Relaxed structures from a DFT study of Si on C's site at the Si core of the Lomer edge dislocation in SiC (F-43m)

They can include metastable forms and reference structures, such as a clean host or a free molecule. Learned potentials proposed many of the starting structures, and made any amorphous part.

The defect in the perfect supercell (C287Si289, charge +2), relaxed in r2SCAN with forces of up to 0.18 eV/Å left:
576
Lattice="16.0065 -15.0911 0 16.0065 15.0911 0 0 0 12.3218" pbc="T T T"
C 16.013 -13.201 0.001
Si 17.792 -12.574 0.001
C 12.449 -10.687 0.001
C 17.785 -10.689 0.001
Si 14.229 -10.059 0.001
Si 19.561 -10.062 0.002
C 8.892 -8.173 0
C 14.226 -8.174 0
C 19.558 -8.176 0.001
Si 10.67 -7.546 0.001
Si 16.003 -7.546 0.001
Si 21.33 -7.549 0.005
C 10.67 -5.659 0
C 16.001 -5.66 0
C 21.329 -5.662 0.002
Si 7.115 -5.031 0
Si 12.447 -5.032 0
Si 17.776 -5.031 0
Si 23.097 -5.034 0.021
C 7.117 -3.143 0
C 12.447 -3.144 0
C 17.773 -3.145 0
C 23.037 -3.143 0.043
C 28.54 -3.146 0.045
Si 3.569 -2.514 0.001
Si 8.894 -2.518 0
Si 14.223 -2.517 0
Si 19.544 -2.514 0.003
C 3.564 -0.628 0.001
C 8.894 -0.628 0
C 14.226 -0.63 0
C 19.556 -0.628 0.001
C 24.877 -0.573 0.03
C 30.253 -0.625 0.004
Si 0.02 0.006 0.003
Si 5.341 -0.001 0.001
Si 10.672 -0.005 0
Si 16.003 -0.001 0
Si 21.329 0.005 0.003
Si 26.683 0.005 0.012
C 5.338 1.886 0.001
C 10.672 1.886 0
C 16.005 1.886 0
C 21.337 1.889 0.001
C 26.677 1.891 0.002
Si 7.115 2.509 0.002
Si 12.452 2.507 0
Si 17.782 2.516 0
Si 23.112 2.524 0.002
Si 28.46 2.52 0.003
C 7.113 4.4 0.001
C 12.453 4.398 0.001
C 17.785 4.402 0
C 23.117 4.407 0
Si 8.891 5.013 0.004
Si 14.234 5.026 0.001
Si 19.562 5.033 0
Si 24.896 5.032 0.001
C 8.893 6.912 0.002
C 14.233 6.915 0.001
C 19.565 6.918 0
Si 10.685 7.491 0.019
Si 16.015 7.544 0.001
Si 21.342 7.548 0
C 10.693 9.401 0.031
C 16.015 9.432 0.002
C 21.345 9.433 0
Si 12.485 10.054 0.006
Si 17.796 10.062 0.001
C 17.799 11.948 0.003
Si 14.296 12.578 0.028
Si 24.754 -2.446 0.236
Si 15.121 -12.574 1.542
C 15.117 -10.69 1.541
C 20.453 -10.689 1.541
Si 11.559 -10.059 1.542
Si 16.895 -10.061 1.541
C 11.559 -8.173 1.541
C 16.892 -8.176 1.541
C 22.229 -8.175 1.541
Si 8.002 -7.545 1.541
Si 13.337 -7.546 1.541
Si 18.667 -7.547 1.542
C 8.004 -5.659 1.54
C 13.335 -5.66 1.54
C 18.664 -5.661 1.542
C 24.006 -5.659 1.544
Si 9.781 -5.032 1.54
Si 15.112 -5.031 1.54
Si 20.434 -5.031 1.546
C 4.454 -3.143 1.541
C 9.782 -3.144 1.54
C 15.11 -3.145 1.54
Si 6.23 -2.516 1.541
Si 11.559 -2.518 1.54
Si 16.884 -2.515 1.541
C 0.901 -0.628 1.543
C 6.229 -0.629 1.541
C 11.56 -0.629 1.54
C 16.889 -0.629 1.54
C 22.215 -0.622 1.549
C 27.57 -0.629 1.543
Si 2.678 0.002 1.542
Si 8.005 -0.003 1.541
Si 13.338 -0.004 1.54
Si 18.664 0.002 1.541
Si 29.355 0.002 1.543
C 2.672 1.888 1.541
C 8.005 1.886 1.541
C 13.339 1.885 1.54
C 18.67 1.888 1.54
C 24 1.91 1.55
C 29.347 1.886 1.541
Si 4.449 2.515 1.542
Si 9.783 2.507 1.542
Si 15.118 2.513 1.54
Si 20.446 2.52 1.54
Si 25.785 2.522 1.545
C 9.784 4.399 1.542
C 15.119 4.4 1.54
C 20.451 4.404 1.54
C 25.787 4.405 1.541
Si 6.222 5.027 1.543
Si 11.566 5.012 1.545
Si 16.898 5.03 1.54
Si 22.227 5.036 1.541
C 16.899 6.916 1.54
C 22.231 6.92 1.54
Si 7.997 7.54 1.548
Si 13.353 7.539 1.545
Si 18.678 7.546 1.54
C 13.351 9.427 1.547
C 18.68 9.432 1.541
Si 15.136 10.059 1.547
Si 20.458 10.062 1.541
Si 16.924 12.577 1.55
Si 25.78 -5.036 1.564
C 20.413 -3.144 1.555
C 25.79 -3.145 1.617
Si 22.169 -2.51 1.573
Si 27.58 -2.51 1.554
Si 23.983 0.036 1.572
C 11.572 6.903 1.553
C 15.155 11.945 1.559
C 16.009 -13.205 3.081
Si 17.788 -12.575 3.081
C 12.448 -10.69 3.081
C 17.785 -10.69 3.081
Si 14.227 -10.061 3.081
Si 19.562 -10.061 3.081
C 8.891 -8.172 3.081
C 14.225 -8.175 3.081
C 19.561 -8.174 3.081
Si 10.669 -7.545 3.081
Si 16.002 -7.546 3.081
Si 21.336 -7.546 3.082
C 10.669 -5.659 3.08
C 15.999 -5.661 3.081
C 21.335 -5.658 3.081
Si 7.116 -5.03 3.08
Si 12.446 -5.032 3.08
Si 17.773 -5.03 3.082
Si 23.109 -5.028 3.087
C 7.119 -3.144 3.08
C 12.445 -3.145 3.08
C 17.765 -3.144 3.084
C 23.107 -3.14 3.088
C 28.467 -3.147 3.085
Si 3.571 -2.514 3.083
Si 8.894 -2.517 3.081
Si 14.221 -2.517 3.08
Si 19.533 -2.512 3.089
Si 24.889 -2.51 3.123
C 3.564 -0.628 3.082
C 8.895 -0.629 3.081
C 14.224 -0.63 3.08
C 19.55 -0.626 3.083
C 24.891 -0.622 3.088
C 30.24 -0.63 3.082
Si 0.008 0.001 3.082
Si 5.341 0 3.082
Si 10.671 -0.004 3.081
Si 16.001 0 3.08
Si 21.322 0.01 3.087
Si 26.675 0.004 3.085
C 5.339 1.887 3.081
C 10.673 1.885 3.081
C 16.004 1.886 3.08
C 21.334 1.894 3.083
C 26.675 1.887 3.081
Si 7.115 2.513 3.082
Si 12.451 2.508 3.081
Si 17.781 2.517 3.08
Si 23.107 2.532 3.088
Si 28.457 2.517 3.082
C 7.115 4.401 3.081
C 12.454 4.396 3.083
C 17.784 4.402 3.08
C 23.116 4.412 3.083
Si 8.892 5.026 3.083
Si 14.234 5.026 3.082
Si 19.561 5.033 3.08
Si 24.896 5.035 3.082
C 8.894 6.915 3.081
C 14.235 6.913 3.083
C 19.565 6.918 3.08
Si 10.674 7.538 3.087
Si 16.015 7.543 3.082
Si 21.342 7.549 3.08
C 10.678 9.426 3.085
C 16.017 9.429 3.084
C 21.345 9.433 3.08
Si 12.459 10.058 3.084
Si 17.796 10.06 3.083
C 17.803 11.946 3.086
Si 14.244 12.575 3.085
Si 15.119 -12.575 4.621
C 15.117 -10.69 4.621
C 20.453 -10.689 4.621
Si 11.559 -10.06 4.621
Si 16.895 -10.061 4.621
C 11.558 -8.175 4.621
C 16.893 -8.175 4.621
C 22.23 -8.174 4.62
Si 8.002 -7.543 4.621
Si 13.336 -7.546 4.621
Si 18.669 -7.546 4.621
C 8.004 -5.658 4.621
C 13.334 -5.66 4.621
C 18.667 -5.659 4.62
C 24.009 -5.659 4.62
Si 9.781 -5.031 4.621
Si 15.11 -5.031 4.62
Si 20.44 -5.029 4.62
Si 25.789 -5.033 4.621
C 4.458 -3.144 4.621
C 9.782 -3.144 4.621
C 15.105 -3.145 4.621
C 20.435 -3.142 4.62
C 25.792 -3.147 4.621
Si 6.232 -2.516 4.621
Si 11.558 -2.518 4.621
Si 16.877 -2.515 4.62
Si 22.208 -2.509 4.62
Si 27.574 -2.515 4.621
C 0.896 -0.629 4.621
C 6.23 -0.629 4.621
C 11.56 -0.63 4.621
C 16.886 -0.628 4.621
C 22.22 -0.623 4.621
C 27.567 -0.63 4.621
Si 2.675 0.001 4.621
Si 8.006 -0.002 4.621
Si 13.337 -0.004 4.621
Si 18.66 0.005 4.621
Si 23.995 0.013 4.621
Si 29.35 0.001 4.621
C 2.671 1.887 4.621
C 8.006 1.886 4.621
C 13.34 1.884 4.621
C 18.668 1.89 4.621
C 24.003 1.896 4.621
C 29.346 1.885 4.621
Si 4.448 2.515 4.621
Si 9.783 2.511 4.621
Si 15.118 2.513 4.621
Si 20.442 2.523 4.621
Si 25.785 2.52 4.621
C 9.784 4.4 4.621
C 15.12 4.399 4.621
C 20.449 4.407 4.621
C 25.786 4.403 4.621
Si 6.223 5.029 4.62
Si 11.563 5.024 4.621
Si 16.898 5.029 4.621
Si 22.225 5.04 4.621
C 11.566 6.911 4.621
C 16.901 6.915 4.621
C 22.23 6.922 4.621
Si 8 7.544 4.62
Si 13.346 7.542 4.621
Si 18.679 7.546 4.621
C 13.346 9.429 4.621
C 18.682 9.431 4.621
Si 15.128 10.059 4.621
Si 20.459 10.062 4.621
C 15.129 11.945 4.621
Si 16.91 12.576 4.621
Si 24.888 -2.51 6.118
C 16.009 -13.205 6.161
Si 17.788 -12.575 6.16
C 12.448 -10.69 6.161
C 17.785 -10.689 6.161
Si 14.227 -10.06 6.16
Si 19.562 -10.061 6.16
C 8.891 -8.172 6.161
C 14.225 -8.175 6.161
C 19.561 -8.174 6.16
Si 10.669 -7.545 6.16
Si 16.002 -7.546 6.16
Si 21.336 -7.546 6.159
C 10.669 -5.659 6.161
C 15.999 -5.661 6.16
C 21.335 -5.658 6.16
Si 7.116 -5.03 6.161
Si 12.446 -5.031 6.161
Si 17.773 -5.03 6.159
Si 23.109 -5.028 6.154
C 7.119 -3.144 6.161
C 12.445 -3.145 6.162
C 17.765 -3.144 6.157
C 23.106 -3.14 6.153
C 28.467 -3.147 6.157
Si 3.571 -2.514 6.158
Si 8.895 -2.517 6.161
Si 14.221 -2.517 6.161
Si 19.533 -2.512 6.152
C 3.564 -0.628 6.16
C 8.895 -0.629 6.161
C 14.225 -0.63 6.161
C 19.55 -0.626 6.158
C 24.891 -0.622 6.154
C 30.24 -0.63 6.161
Si 0.008 0.001 6.16
Si 5.341 0 6.16
Si 10.672 -0.004 6.161
Si 16.001 0 6.161
Si 21.322 0.01 6.155
Si 26.675 0.004 6.157
C 5.339 1.887 6.16
C 10.673 1.885 6.16
C 16.004 1.886 6.162
C 21.334 1.894 6.159
C 26.676 1.887 6.161
Si 7.115 2.513 6.159
Si 12.452 2.508 6.16
Si 17.781 2.517 6.162
Si 23.108 2.531 6.154
Si 28.457 2.517 6.16
C 7.115 4.401 6.16
C 12.454 4.396 6.158
C 17.785 4.402 6.162
C 23.116 4.412 6.159
Si 8.892 5.026 6.158
Si 14.234 5.026 6.16
Si 19.562 5.034 6.162
Si 24.896 5.035 6.16
C 8.894 6.915 6.16
C 14.235 6.913 6.159
C 19.565 6.918 6.162
Si 10.674 7.538 6.154
Si 16.015 7.543 6.159
Si 21.342 7.549 6.162
C 10.678 9.426 6.157
C 16.017 9.429 6.158
C 21.345 9.434 6.162
Si 12.459 10.058 6.158
Si 17.797 10.061 6.159
C 17.803 11.947 6.156
Si 14.244 12.575 6.157
C 25.79 -3.145 7.624
Si 15.122 -12.574 7.7
C 15.117 -10.69 7.701
C 20.453 -10.689 7.7
Si 11.56 -10.058 7.7
Si 16.895 -10.06 7.7
C 11.559 -8.173 7.701
C 16.892 -8.175 7.701
C 22.23 -8.175 7.7
Si 8.002 -7.545 7.701
Si 13.337 -7.545 7.7
Si 18.667 -7.546 7.699
C 8.004 -5.658 7.702
C 13.335 -5.66 7.701
C 18.664 -5.661 7.699
C 24.006 -5.659 7.697
Si 9.781 -5.032 7.701
Si 15.112 -5.031 7.701
Si 20.435 -5.03 7.695
Si 25.78 -5.036 7.677
C 4.454 -3.143 7.701
C 9.782 -3.144 7.702
C 15.11 -3.145 7.701
C 20.413 -3.144 7.686
Si 6.23 -2.516 7.7
Si 11.559 -2.518 7.701
Si 16.884 -2.515 7.7
Si 22.168 -2.51 7.668
Si 27.58 -2.51 7.689
C 0.901 -0.627 7.699
C 6.229 -0.628 7.701
C 11.56 -0.629 7.702
C 16.89 -0.629 7.701
C 22.215 -0.622 7.692
C 27.57 -0.629 7.699
Si 2.678 0.002 7.699
Si 8.006 -0.003 7.7
Si 13.338 -0.003 7.702
Si 18.665 0.003 7.701
Si 23.983 0.036 7.67
Si 29.355 0.003 7.699
C 2.672 1.888 7.7
C 8.005 1.886 7.7
C 13.339 1.885 7.701
C 18.67 1.888 7.702
C 24 1.91 7.692
C 29.347 1.886 7.701
Si 4.449 2.515 7.699
Si 9.783 2.507 7.699
Si 15.118 2.513 7.701
Si 20.446 2.52 7.701
Si 25.786 2.522 7.697
C 9.785 4.399 7.699
C 15.119 4.401 7.701
C 20.451 4.404 7.702
C 25.787 4.405 7.701
Si 6.222 5.027 7.698
Si 11.566 5.012 7.696
Si 16.898 5.03 7.701
Si 22.227 5.036 7.701
C 11.572 6.903 7.688
C 16.899 6.917 7.701
C 22.231 6.92 7.702
Si 7.998 7.54 7.693
Si 13.353 7.539 7.697
Si 18.678 7.547 7.701
C 13.352 9.427 7.695
C 18.68 9.433 7.701
Si 15.137 10.059 7.695
Si 20.458 10.062 7.701
C 15.155 11.945 7.683
Si 16.925 12.578 7.692
Si 24.753 -2.447 9.005
C 16.014 -13.201 9.241
Si 17.792 -12.573 9.24
C 12.449 -10.687 9.241
C 17.786 -10.688 9.241
Si 14.23 -10.059 9.241
Si 19.562 -10.062 9.239
C 8.892 -8.173 9.242
C 14.226 -8.174 9.241
C 19.558 -8.176 9.24
Si 10.67 -7.546 9.241
Si 16.003 -7.545 9.241
Si 21.331 -7.549 9.236
C 10.67 -5.659 9.242
C 16.001 -5.66 9.241
C 21.329 -5.662 9.239
Si 7.116 -5.031 9.241
Si 12.447 -5.032 9.241
Si 17.776 -5.03 9.241
Si 23.097 -5.034 9.22
C 7.117 -3.143 9.242
C 12.447 -3.144 9.242
C 17.773 -3.144 9.241
C 23.037 -3.143 9.198
C 28.54 -3.146 9.197
Si 3.569 -2.514 9.241
Si 8.894 -2.518 9.241
Si 14.223 -2.517 9.242
Si 19.544 -2.514 9.239
C 3.564 -0.627 9.241
C 8.894 -0.628 9.242
C 14.226 -0.63 9.242
C 19.556 -0.628 9.241
C 24.878 -0.574 9.212
C 30.253 -0.625 9.238
Si 0.02 0.006 9.239
Si 5.341 -0.001 9.24
Si 10.672 -0.005 9.241
Si 16.003 0 9.242
Si 21.329 0.005 9.238
Si 26.683 0.005 9.23
C 5.338 1.887 9.241
C 10.672 1.886 9.241
C 16.005 1.886 9.242
C 21.337 1.889 9.241
C 26.677 1.891 9.24
Si 7.115 2.508 9.24
Si 12.453 2.507 9.241
Si 17.783 2.516 9.242
Si 23.112 2.524 9.24
Si 28.461 2.52 9.239
C 7.113 4.4 9.241
C 12.453 4.398 9.24
C 17.785 4.402 9.242
C 23.118 4.407 9.242
Si 8.892 5.013 9.237
Si 14.234 5.026 9.241
Si 19.562 5.033 9.242
Si 24.897 5.032 9.241
C 8.893 6.912 9.239
C 14.233 6.915 9.241
C 19.565 6.918 9.242
Si 10.685 7.491 9.222
Si 16.015 7.545 9.241
Si 21.342 7.548 9.242
C 10.694 9.4 9.209
C 16.015 9.432 9.24
C 21.345 9.434 9.242
Si 12.485 10.054 9.236
Si 17.796 10.062 9.241
C 17.799 11.948 9.24
Si 14.296 12.578 9.215
Si 15.133 -12.566 10.782
C 15.12 -10.683 10.782
C 20.45 -10.692 10.781
Si 11.56 -10.06 10.782
Si 16.899 -10.058 10.782
C 11.559 -8.174 10.782
C 16.893 -8.173 10.782
C 22.215 -8.185 10.781
Si 8.002 -7.545 10.782
Si 13.337 -7.546 10.782
Si 18.669 -7.545 10.781
C 8.004 -5.658 10.782
C 13.335 -5.66 10.782
C 18.667 -5.66 10.781
C 23.973 -5.686 10.781
Si 25.792 -5.335 10.78
Si 9.781 -5.032 10.782
Si 15.112 -5.031 10.782
Si 20.44 -5.03 10.781
C 4.454 -3.143 10.782
C 9.782 -3.144 10.782
C 15.111 -3.145 10.782
C 20.436 -3.145 10.781
Si 25.791 -3.103 10.782
Si 6.23 -2.516 10.782
Si 11.559 -2.518 10.782
Si 16.886 -2.515 10.782
Si 22.204 -2.508 10.782
Si 27.855 -2.453 10.782
C 0.901 -0.626 10.782
C 6.229 -0.628 10.782
C 11.56 -0.629 10.782
C 16.891 -0.629 10.782
C 22.222 -0.627 10.782
C 27.602 -0.578 10.782
Si 2.679 0.001 10.782
Si 8.006 -0.004 10.782
Si 13.339 -0.004 10.782
Si 18.667 0.002 10.782
Si 23.991 0.008 10.782
Si 29.39 0.03 10.782
C 2.671 1.887 10.782
C 8.005 1.887 10.782
C 13.339 1.885 10.782
C 18.671 1.887 10.782
C 24.005 1.893 10.782
C 29.358 1.906 10.782
Si 4.449 2.512 10.782
Si 9.783 2.506 10.781
Si 15.119 2.513 10.782
Si 20.447 2.519 10.782
Si 25.786 2.516 10.782
C 9.784 4.401 10.782
C 15.119 4.401 10.782
C 20.451 4.403 10.782
C 25.787 4.403 10.782
Si 6.219 5.014 10.781
Si 11.567 5.012 10.781
Si 16.898 5.03 10.782
Si 22.227 5.035 10.782
C 11.566 6.911 10.781
C 16.899 6.917 10.782
C 22.231 6.92 10.782
Si 7.981 7.494 10.781
Si 13.353 7.539 10.782
Si 18.678 7.547 10.782
C 13.35 9.43 10.782
C 18.679 9.433 10.782
Si 15.138 10.061 10.782
Si 20.458 10.062 10.782
C 15.142 11.949 10.782
Si 16.921 12.579 10.782
